Relaxed structures from a DFT study of the asymmetric 60° grain boundary (-3 3 -4)/(0 3 -1) in θ-CuAl2

They can include metastable forms and reference structures, such as a clean host or a free molecule. Learned potentials proposed many of the starting structures, and made any amorphous part.

A form of the boundary (132 Al and 66 Cu atoms), relaxed in r2SCAN:
198
Lattice="8.4222 0 0.0066 4.2767 11.166 -0.0007 -2.0791 -4.2561 30.4261" pbc="T T T"
Cu 4.24 5.585 0.015
Al 6.344 4.219 0.412
Al 9.23 7.982 0.45
Al 2.109 0.577 0.498
Al 3.506 7.984 0.464
Cu 4.269 10.38 0.905
Cu 8.483 10.386 0.912
Al 6.37 9.019 1.324
Al 4.97 1.613 1.381
Al 7.669 1.629 1.362
Al 2.134 5.399 1.424
Cu 4.235 4.02 1.836
Cu 8.446 4.043 1.83
Al 2.128 2.653 2.223
Al 5.002 6.423 2.298
Al 7.699 6.436 2.281
Al 10.584 10.195 2.321
Cu 4.263 8.838 2.746
Cu 8.477 8.821 2.726
Al 0.773 0.061 3.188
Al 3.466 0.053 3.222
Al 10.575 7.474 3.166
Al 6.325 3.839 3.257
Cu 8.441 2.463 3.628
Cu 4.203 2.446 3.669
Al 6.318 1.101 4.02
Al 3.492 4.864 4.136
Al 9.215 4.874 4.118
Al 6.376 8.679 4.154
Cu 4.261 7.276 4.572
Cu 8.463 7.281 4.576
Al 6.354 5.911 5.005
Al 9.227 9.664 5.048
Al 11.929 9.69 5.046
Al 2.103 2.273 5.077
Cu 4.22 0.826 5.55
Cu 8.47 0.898 5.459
Al 7.602 3.369 5.848
Al 2.094 -0.473 5.965
Al 4.884 3.26 5.97
Al 10.565 7.066 5.979
Cu 8.456 5.639 6.425
Cu 4.23 5.683 6.434
Al 6.407 0.888 6.732
Al 2.105 4.366 6.923
Al 4.927 8.044 6.864
Al 7.83 8.02 6.871
Cu -0.028 -0.711 7.377
Cu 3.043 2.029 7.446
Cu 8.883 2.237 7.623
Al 4.171 -0.323 7.822
Al 6.36 5.507 7.787
Al 10.619 9.075 7.787
Cu 4.339 3.961 8.32
Cu 6.382 9.425 8.277
Al 6.627 3.008 8.659
Al 9.161 6.25 8.74
Al 3.603 6.293 8.759
Al 1.599 0.569 8.928
Al 7.163 0.471 9.176
Cu 8.54 8.71 9.205
Al 2.146 3.562 9.597
Al 4.329 1.731 9.679
Al 6.444 7.334 9.703
Al 4.324 9.214 9.709
Cu 10.636 7.821 10.092
Cu 8.491 2.297 10.168
Al 5.023 4.631 10.608
Al 7.881 4.709 10.562
Al 2.841 -1.001 10.717
Al 5.622 -0.983 10.675
Cu 2.187 1.463 11.147
Cu 4.305 7.055 11.079
Al 2.211 5.625 11.436
Al 8.548 7.592 11.54
Al 0.103 0.085 11.556
Al 6.408 2.037 11.554
Cu 4.289 0.679 12.015
Cu 6.42 6.231 11.976
Al 3.644 3.106 12.379
Al 5.746 8.653 12.425
Al 9.158 3.02 12.501
Al 11.312 8.591 12.494
Cu 6.374 -0.151 12.929
Cu 8.529 5.451 12.906
Al 4.259 -1.527 13.34
Al 6.409 4.076 13.33
Al 4.303 6.007 13.394
Al 2.183 0.436 13.456
Cu 2.192 4.629 13.806
Cu 0.041 -0.933 13.86
Al 9.939 7.062 14.248
Al 4.941 1.425 14.342
Al 7.794 1.492 14.273
Al 7.086 6.996 14.328
Cu 2.138 -1.746 14.746
Cu 4.281 3.846 14.741
Al 2.155 2.484 15.195
Al 8.464 4.426 15.237
Al 4.298 8.053 15.167
Al 6.321 -1.143 15.265
Cu 6.339 3.064 15.691
Cu 8.481 8.656 15.686
Al 3.534 -0.086 16.104
Al 5.679 5.484 16.09
Al 0.681 -0.152 16.183
Al 2.826 5.418 16.159
Cu 8.428 2.281 16.626
Cu 10.579 7.843 16.572
Al 6.316 0.902 17.038
Al 8.436 6.474 16.976
Al 4.211 2.834 17.102
Al 6.361 8.437 17.092
Cu 2.091 1.458 17.526
Cu 4.246 7.061 17.503
Al -0.692 -1.681 17.938
Al 1.462 3.89 17.931
Al 4.874 -1.744 18.007
Al 6.975 3.804 18.053
Cu 6.33 6.231 18.417
Cu 4.2 0.679 18.456
Al 2.072 -0.682 18.892
Al 4.212 4.873 18.878
Al 10.517 6.825 18.876
Al 8.409 1.285 18.996
Cu 8.432 5.447 19.285
Cu 6.315 -0.145 19.353
Al 7.779 7.911 19.715
Al 5.596 2.279 19.824
Al 4.998 7.893 19.757
Al 2.738 2.201 19.87
Cu -0.016 -0.911 20.339
Cu 2.129 4.612 20.264
Al 6.296 -2.304 20.723
Al 4.176 -0.424 20.729
Al 8.473 3.348 20.834
Al 6.291 5.178 20.753
Cu 2.08 -1.8 21.227
Al 3.456 6.439 21.256
Al 9.021 6.341 21.504
Al 7.017 0.617 21.673
Al 1.459 0.66 21.692
Al 3.992 3.902 21.773
Cu 6.28 2.949 22.112
Cu 4.238 -2.515 22.155
Al 0 -2.165 22.645
Al 4.259 1.403 22.645
Al 6.449 7.233 22.61
Cu 1.737 4.672 22.809
Cu 7.577 4.88 22.986
Cu 10.647 7.621 23.055
Al 8.515 2.544 23.509
Al 2.79 -1.111 23.561
Al 5.693 -1.134 23.568
Al 4.212 6.022 23.7
Cu 6.39 1.227 23.998
Cu 2.164 1.271 24.007
Al 0.054 -0.156 24.453
Al 5.736 3.65 24.462
Al 8.526 7.382 24.467
Al 3.018 3.541 24.584
Cu 6.4 6.084 24.882
Cu 2.15 6.012 24.972
Al -1.309 -2.78 25.386
Al 1.393 -2.754 25.384
Al 4.266 0.999 25.427
Al 8.517 4.637 25.355
Cu 2.157 -0.371 25.856
Cu 6.359 -0.367 25.86
Al 4.243 -1.769 26.278
Al 1.405 2.036 26.314
Al 7.127 2.046 26.296
Al 4.302 5.809 26.412
Cu 2.179 4.447 26.804
Cu 6.417 4.464 26.763
Al 4.295 3.071 27.174
Al 9.847 6.849 27.244
Al 7.153 6.857 27.21
Al 0.045 -0.564 27.266
Cu 2.143 -1.911 27.706
Cu 6.357 -1.928 27.686
Al 0.036 -3.285 28.111
Al 5.617 0.487 28.134
Al 2.921 0.474 28.151
Al 8.492 4.257 28.209
Cu 2.173 2.867 28.602
Cu 6.385 2.89 28.596
Al 8.485 1.511 29.008
Al 4.249 -2.109 29.108
Al 2.95 5.281 29.07
Al 5.65 5.297 29.051
Cu 2.136 -3.476 29.52
Cu 6.35 -3.47 29.527
Al 8.511 6.333 29.934
Al 1.39 -1.072 29.982
Al 7.114 -1.074 29.968
Al 4.276 2.691 30.02
Cu 6.379 1.325 30.417
